Relaxed point defects in BeSnN2 (Pna21)

Each is one defect in a periodic cell, named by the atoms that it adds and removes. Nearby atoms may have rearranged, and its site needn't be the most stable one. Unless it was free, the lattice is the bulk crystal's, which may come from another functional.

Al in place of one Sn atom (AlBe16N32Sn15, charge +1), loosely relaxed in r2SCAN+rVV10:
64
Lattice="-5.4892 -6.2217 5.0909 5.4892 -6.2217 5.0909 -5.4892 6.2217 5.0909" pbc="T T T"
N 0.538 -2.181 2.051
N -2.169 -0.903 2.101
Be -0.436 -0.764 2.566
N -0.339 -0.592 4.324
N -3.096 -2.486 4.369
N -3.306 -5.334 4.62
N 2.227 -5.269 4.637
N -0.601 -4.055 4.649
N -3.34 0.928 4.606
Be 0.405 -5.455 5.118
Be -2.346 -3.884 5.114
Be 3.049 -3.731 5.079
Sn 0.442 -2.32 5.129
Sn -2.228 -0.765 5.086
Be -2.313 2.355 5.088
Sn -4.914 3.884 5.074
Be -4.834 -5.722 5.211
Al -4.691 -2.381 5.259
Be -4.891 1.066 5.26
N -5.177 -5.584 6.842
N 3.018 -3.715 6.843
N -2.459 2.494 6.85
N 0.266 -5.65 6.934
N -2.45 -3.754 6.879
N -5.156 0.662 6.852
N 0.627 -8.421 7.021
N -2.192 -7.164 7.138
N -4.857 -2.184 7.099
N 0.55 -2.189 7.205
N -7.654 -0.913 7.176
N -2.153 -0.906 7.169
Sn -6.045 -3.826 7.546
Be -3.215 -8.552 7.638
Be -0.424 -7.176 7.593
Sn 2.18 -5.445 7.616
Sn -0.568 -3.897 7.641
Be -3.115 -2.33 7.642
Be -5.855 -0.779 7.596
Be 2.313 -8.557 7.67
Sn -3.286 -5.475 7.658
Be -0.423 -0.751 7.656
Sn -3.264 0.773 7.662
Sn -6.059 2.36 7.668
N -0.501 -7.761 9.331
N -3.227 -8.676 9.399
N -8.515 -2.476 9.404
N -2.949 -2.485 9.399
N -5.729 -0.613 9.368
N -0.272 -0.573 9.426
N -0.705 -9.399 9.568
N -6.046 -4.02 9.637
N -3.273 -5.325 9.731
N -0.535 -4.068 9.726
Sn -4.869 -2.363 10.071
Sn -2.22 -7.072 10.2
Be -5.108 -5.434 10.184
Be -2.304 -3.898 10.221
Sn -7.604 -0.778 10.161
Sn -2.162 -0.751 10.214
N -5.216 -5.566 11.976
N -2.444 -3.737 11.975
Be -3.157 -8.549 12.747
Sn -3.313 -5.453 12.713
Sn -6.031 -3.787 12.665

Al in place of one Sn atom (AlBe40N80Sn39, charge -1), relaxed in r2SCAN+rVV10:
160
Lattice="0 12.4433 0 5.4892 6.2217 -10.1819 -10.9784 6.2217 -5.0909" pbc="T T T"
N -5.211 13.066 -13.499
N -2.467 14.915 -13.5
N -5.203 19.301 -13.503
N -2.457 21.149 -13.5
N -4.91 16.489 -13.351
N -2.176 11.524 -13.202
N -2.171 17.746 -13.208
N -4.923 22.693 -13.205
Sn -6.027 14.847 -12.817
Be -3.196 16.333 -12.77
Be -5.87 17.867 -12.762
Be -3.156 10.106 -12.72
Be -5.905 11.673 -12.719
Be -0.41 11.668 -12.721
Sn -3.326 13.2 -12.738
Sn -0.582 14.792 -12.742
Be -0.414 17.892 -12.727
Sn -3.313 19.419 -12.748
Sn -6.06 21.012 -12.737
Sn -0.57 21.016 -12.731
N -3.033 9.96 -10.954
N 2.461 9.959 -10.959
N -5.786 11.806 -10.953
N -0.284 11.81 -10.957
N -3.039 16.177 -10.977
N 2.464 16.175 -10.956
N -5.766 18.028 -10.974
N -0.283 18.038 -10.957
N -0.564 8.42 -10.654
N -3.315 13.352 -10.659
N -6.058 14.638 -10.707
N -0.563 14.632 -10.662
N -3.311 19.581 -10.666
N 2.191 19.587 -10.657
N -6.062 20.856 -10.658
N 2.2 13.329 -10.644
Be -2.333 8.555 -10.175
Be 3.194 8.576 -10.169
Sn -4.923 10.09 -10.186
Sn 0.587 10.097 -10.185
Sn 3.391 11.646 -10.194
Sn -7.674 11.672 -10.175
Sn -2.171 11.68 -10.189
Be -5.091 13.221 -10.191
Be 0.422 13.208 -10.174
Be -7.816 14.776 -10.192
Be -2.34 14.776 -10.185
Be 3.16 14.764 -10.173
Sn -4.924 16.302 -10.204
Sn 0.574 16.314 -10.195
Sn -7.656 17.904 -10.202
Sn -2.18 17.895 -10.205
Sn 3.317 17.904 -10.189
Be -5.078 19.435 -10.183
Be 0.417 19.442 -10.172
Be -7.833 20.999 -10.171
N 0.293 6.851 -8.408
N -7.963 8.704 -8.404
N -2.463 8.701 -8.409
N 3.025 8.706 -8.41
N -5.216 13.072 -8.415
N 0.282 13.067 -8.413
N -7.949 14.923 -8.419
N -2.465 14.922 -8.418
N 3.028 14.922 -8.411
N -5.209 19.295 -8.415
N 3.309 5.299 -8.113
N -4.93 10.248 -8.109
N 0.563 10.249 -8.108
N -7.679 11.518 -8.098
N -2.183 11.525 -8.111
N 3.313 11.518 -8.114
N -4.923 16.469 -8.121
N 0.566 16.468 -8.118
N -7.668 17.747 -8.122
N -2.177 17.745 -8.123
Sn 2.176 13.192 -7.656
Sn -0.574 14.789 -7.653
Sn -3.32 6.976 -7.647
Sn 2.189 6.989 -7.64
Sn -6.077 8.571 -7.639
Sn -0.572 8.568 -7.643
Be -8.694 10.098 -7.581
Be -3.163 10.105 -7.625
Be 2.336 10.106 -7.629
Be -5.919 11.668 -7.619
Be -0.414 11.668 -7.625
Sn -8.808 13.205 -7.634
Sn -3.327 13.204 -7.644
Sn -6.065 14.795 -7.644
Be -8.645 16.329 -7.633
Be -3.156 16.328 -7.633
Be 2.333 16.325 -7.629
Be -5.904 17.89 -7.635
Be -0.409 17.892 -7.632
Sn -8.816 19.422 -7.644
N -0.287 5.59 -5.869
N -3.043 9.961 -5.862
N 2.454 9.961 -5.866
N -5.82 11.809 -5.855
N -0.291 11.813 -5.86
N -8.52 16.18 -5.867
N -3.025 16.184 -5.864
N 2.453 16.178 -5.868
N -5.775 18.035 -5.868
N -8.681 9.948 -5.822
N -8.806 7.123 -5.571
N -3.317 7.135 -5.57
N 2.174 7.133 -5.564
N -6.082 8.423 -5.565
N -0.573 8.415 -5.565
N -8.796 13.363 -5.563
N -3.324 13.357 -5.566
N 2.171 13.356 -5.573
N -6.059 14.641 -5.568
N -0.575 14.63 -5.584
Sn 0.561 3.86 -5.099
Sn -2.169 5.462 -5.084
Be -10.571 7.044 -5.074
Be -5.087 7 -5.082
Be 0.41 6.99 -5.078
Be -7.902 8.58 -5.09
Be -2.343 8.556 -5.081
Al -10.418 10.105 -5.095
Sn -4.939 10.101 -5.1
Sn 0.57 10.093 -5.095
Sn -7.74 11.62 -5.112
Sn -2.181 11.681 -5.095
Be -10.556 13.167 -5.093
Be -5.105 13.209 -5.079
Be 0.399 13.224 -5.075
Be -7.825 14.772 -5.083
Be -2.324 14.779 -5.075
Sn -10.412 16.316 -5.103
Sn -4.915 16.315 -5.1
Sn -7.666 17.903 -5.099
N -5.202 6.85 -3.318
N 0.284 6.847 -3.311
N -2.465 8.696 -3.318
N -5.198 13.076 -3.315
N 0.268 13.097 -3.306
N -2.432 14.928 -3.309
N -4.917 4.026 -3.024
N 0.567 4.031 -3.049
N -2.169 5.305 -3.01
N -4.923 10.247 -3.021
N 0.564 10.253 -3.019
N -2.18 11.523 -3.021
Sn -0.574 8.568 -2.551
Sn -3.303 13.215 -2.552
Sn -0.553 2.387 -2.466
Be -3.147 3.883 -2.534
Be -0.377 5.427 -2.494
Sn -3.316 6.974 -2.534
Be -3.158 10.103 -2.539
Be -0.415 11.683 -2.536
N -0.286 11.831 -0.771
N -0.207 5.481 -0.732
N -0.564 8.4 -0.478
N -0.502 2.313 -0.406
